Relaxed structures from a DFT study of MeNH2 adsorbed on Si0.5Ge0.5(100)-(2×1), with one H on each dimer atom

They can include metastable forms and reference structures, such as a clean host or a free molecule. Learned potentials proposed many of the starting structures, and made any amorphous part.

A slab (CGe28H29NSi28), relaxed in r2SCAN+rVV10 with the first 32 atoms held:
87
Lattice="11.0667 0 0 0 11.0667 0 0 0 28" pbc="T T F"
H 3.598 0.842 5.015
H 9.121 0.841 5.006
H 4.704 1.916 5.021
H 10.257 1.954 5.036
H 0.807 3.582 5.037
H 6.372 3.599 5.017
H 1.93 4.685 5.029
H 7.483 4.721 5.046
H 9.133 6.326 5.044
H 3.584 6.371 5
H 4.724 7.489 5.036
H 10.237 7.505 5.044
H 0.831 9.102 5.049
H 6.342 9.119 5.042
H 1.928 10.234 5.017
H 7.467 10.225 5.018
Ge 2.767 0 5.959
Ge 8.3 0 5.959
Si 0 2.767 5.959
Ge 5.533 2.767 5.959
Ge 2.767 5.533 5.959
Si 8.3 5.533 5.959
Si 0 8.3 5.959
Si 5.533 8.3 5.959
Si 1.383 1.383 7.343
Ge 6.917 1.383 7.343
Si 4.15 4.15 7.343
Ge 9.683 4.15 7.343
Si 1.383 6.917 7.343
Si 6.917 6.917 7.343
Ge 4.15 9.683 7.343
Ge 9.683 9.683 7.343
Si 2.724 2.807 8.673
Si 0.049 5.516 8.704
Ge 5.533 5.534 8.719
Ge 2.75 8.28 8.743
Si 8.259 8.303 8.688
Si 5.553 11.046 8.714
Ge 11.064 0.044 8.76
Ge 8.333 2.737 8.787
Ge 4.119 1.384 9.98
Ge 9.669 6.908 9.991
Si 1.366 4.127 10.132
Si 6.933 4.162 10.056
Si 1.387 9.698 10.06
Si 9.711 1.391 10.232
Ge 4.164 6.922 10.218
Ge 6.915 9.671 10.172
Si 8.282 5.542 11.349
Si 2.769 11.056 11.347
Ge 5.533 2.777 11.361
Ge 11.031 8.347 11.383
Si 0.035 2.758 11.573
Ge 2.725 5.497 11.607
Si 5.544 8.309 11.633
Ge 8.345 11.056 11.656
Si 1.457 1.281 12.811
Ge 9.635 4.234 12.84
Si 6.993 6.838 12.833
Si 4.083 9.774 12.826
Ge 6.826 1.442 12.933
Ge 4.22 4.083 12.936
Ge 1.285 6.992 12.916
Si 9.773 9.623 12.971
Si 4.976 0.468 14.096
Ge 3.245 2.189 14.132
Ge 7.769 3.34 14.145
Si 6.057 5.087 14.102
Si 10.535 6.038 14.125
Ge 8.805 7.757 14.123
Ge 2.274 8.874 14.115
Si 0.528 10.595 14.086
H 5.305 0.055 15.495
H 5.718 5.499 15.496
H 10.871 5.635 15.523
H 0.268 11.024 15.486
H 2.822 2.522 15.572
H 8.175 3.02 15.599
H 8.358 8.054 15.565
H 2.686 8.527 15.556
H 7.595 10.287 15.614
N 8.339 10.963 15.747
H 7.888 0.804 15.772
H 9.556 9.766 16.963
C 9.013 10.711 17.02
H 9.747 0.43 17.198
H 8.341 10.667 17.886

A slab (CGe28H29NSi28), relaxed in r2SCAN+rVV10 with the first 32 atoms held:
87
Lattice="11.0667 0 0 0 11.0667 0 0 0 28" pbc="T T F"
H 3.598 0.842 5.015
H 9.121 0.841 5.006
H 4.704 1.916 5.021
H 10.257 1.954 5.036
H 0.807 3.582 5.037
H 6.372 3.599 5.017
H 1.93 4.685 5.029
H 7.483 4.721 5.046
H 9.133 6.326 5.044
H 3.584 6.371 5
H 4.724 7.489 5.036
H 10.237 7.505 5.044
H 0.831 9.102 5.049
H 6.342 9.119 5.042
H 1.928 10.234 5.017
H 7.467 10.225 5.018
Ge 2.767 0 5.959
Ge 8.3 0 5.959
Si 0 2.767 5.959
Ge 5.533 2.767 5.959
Ge 2.767 5.533 5.959
Si 8.3 5.533 5.959
Si 0 8.3 5.959
Si 5.533 8.3 5.959
Si 1.383 1.383 7.343
Ge 6.917 1.383 7.343
Si 4.15 4.15 7.343
Ge 9.683 4.15 7.343
Si 1.383 6.917 7.343
Si 6.917 6.917 7.343
Ge 4.15 9.683 7.343
Ge 9.683 9.683 7.343
Si 2.724 2.806 8.673
Si 0.049 5.515 8.704
Ge 5.533 5.534 8.719
Ge 2.751 8.279 8.743
Si 8.259 8.303 8.689
Si 5.553 11.046 8.714
Ge 11.065 0.044 8.76
Ge 8.333 2.737 8.787
Ge 4.12 1.384 9.981
Ge 9.669 6.908 9.99
Si 1.366 4.126 10.131
Si 6.934 4.162 10.055
Si 1.389 9.698 10.061
Si 9.712 1.39 10.232
Ge 4.164 6.921 10.218
Ge 6.915 9.671 10.172
Si 8.282 5.543 11.348
Si 2.772 11.054 11.348
Ge 5.535 2.776 11.362
Ge 11.032 8.346 11.383
Si 0.035 2.758 11.574
Ge 2.725 5.496 11.606
Si 5.545 8.307 11.634
Ge 8.345 11.055 11.656
Si 1.461 1.283 12.812
Ge 9.635 4.236 12.84
Si 6.996 6.84 12.833
Si 4.087 9.773 12.829
Ge 6.827 1.441 12.934
Ge 4.22 4.081 12.936
Ge 1.282 6.987 12.916
Si 9.767 9.616 12.969
Si 4.983 0.464 14.101
Ge 3.251 2.184 14.135
Ge 7.766 3.345 14.145
Si 6.054 5.09 14.098
Si 10.527 6.041 14.126
Ge 8.797 7.763 14.133
Ge 2.28 8.864 14.114
Si 0.536 10.584 14.074
H 5.317 0.051 15.499
H 5.718 5.499 15.494
H 10.873 5.632 15.52
H 0.265 11.015 15.478
H 9.126 0.775 15.602
H 2.824 2.522 15.573
H 8.168 3.03 15.599
H 8.351 8.057 15.567
H 2.681 8.527 15.56
N 8.461 0.026 15.76
H 7.548 0.466 15.796
H 9.694 9.903 16.968
C 8.747 10.442 17.038
H 7.97 9.706 17.248
H 8.808 0.061 17.892

A slab (CGe28H29NSi28), relaxed in r2SCAN+rVV10 with the first 32 atoms held:
87
Lattice="11.0667 0 0 0 11.0667 0 0 0 28" pbc="T T F"
H 3.598 0.842 5.015
H 9.121 0.841 5.006
H 4.704 1.916 5.021
H 10.257 1.954 5.036
H 0.807 3.582 5.037
H 6.372 3.599 5.017
H 1.93 4.685 5.029
H 7.483 4.721 5.046
H 9.133 6.326 5.044
H 3.584 6.371 5
H 4.724 7.489 5.036
H 10.237 7.505 5.044
H 0.831 9.102 5.049
H 6.342 9.119 5.042
H 1.928 10.234 5.017
H 7.467 10.225 5.018
Ge 2.767 0 5.959
Ge 8.3 0 5.959
Si 0 2.767 5.959
Ge 5.533 2.767 5.959
Ge 2.767 5.533 5.959
Si 8.3 5.533 5.959
Si 0 8.3 5.959
Si 5.533 8.3 5.959
Si 1.383 1.383 7.343
Ge 6.917 1.383 7.343
Si 4.15 4.15 7.343
Ge 9.683 4.15 7.343
Si 1.383 6.917 7.343
Si 6.917 6.917 7.343
Ge 4.15 9.683 7.343
Ge 9.683 9.683 7.343
Si 2.726 2.806 8.675
Si 0.053 5.512 8.703
Ge 5.533 5.533 8.721
Ge 2.754 8.275 8.742
Si 8.258 8.303 8.688
Si 5.549 11.048 8.715
Ge 11.064 0.045 8.759
Ge 8.33 2.741 8.787
Ge 4.122 1.389 9.988
Ge 9.667 6.9 9.983
Si 1.374 4.131 10.137
Si 6.928 4.159 10.062
Si 1.395 9.699 10.053
Si 9.715 1.399 10.226
Ge 4.159 6.913 10.223
Ge 6.905 9.666 10.167
Si 8.28 5.542 11.348
Si 2.771 11.055 11.349
Ge 5.519 2.792 11.379
Ge 11.053 8.324 11.363
Si 0.041 2.766 11.574
Ge 2.733 5.488 11.632
Si 5.535 8.301 11.635
Ge 8.337 11.062 11.631
Si 1.461 1.286 12.812
Ge 9.632 4.236 12.841
Si 6.988 6.833 12.834
Si 4.083 9.773 12.831
Ge 6.827 1.442 12.924
Ge 1.285 6.987 12.932
Si 9.778 9.613 12.904
Ge 4.22 4.089 12.993
Si 5.002 0.448 14.104
Ge 3.262 2.16 14.144
Si 6.079 5.08 14.123
Si 10.505 6.06 14.121
Ge 8.786 7.792 14.108
Ge 2.259 8.887 14.115
Si 0.504 10.599 14.063
Ge 7.782 3.323 14.152
H 5.35 0.032 15.495
H 5.803 5.51 15.52
H 10.819 5.663 15.527
H 8.364 8.155 15.541
H 0.164 11.012 15.457
H 2.814 2.443 15.589
H 8.201 2.977 15.592
H 2.023 4.732 15.647
H 2.657 8.568 15.569
N 2.759 5.412 15.799
H 2.297 6.312 15.864
H 4.015 4.189 16.947
C 3.454 5.119 17.052
H 4.174 5.911 17.256
H 2.796 5.022 17.924
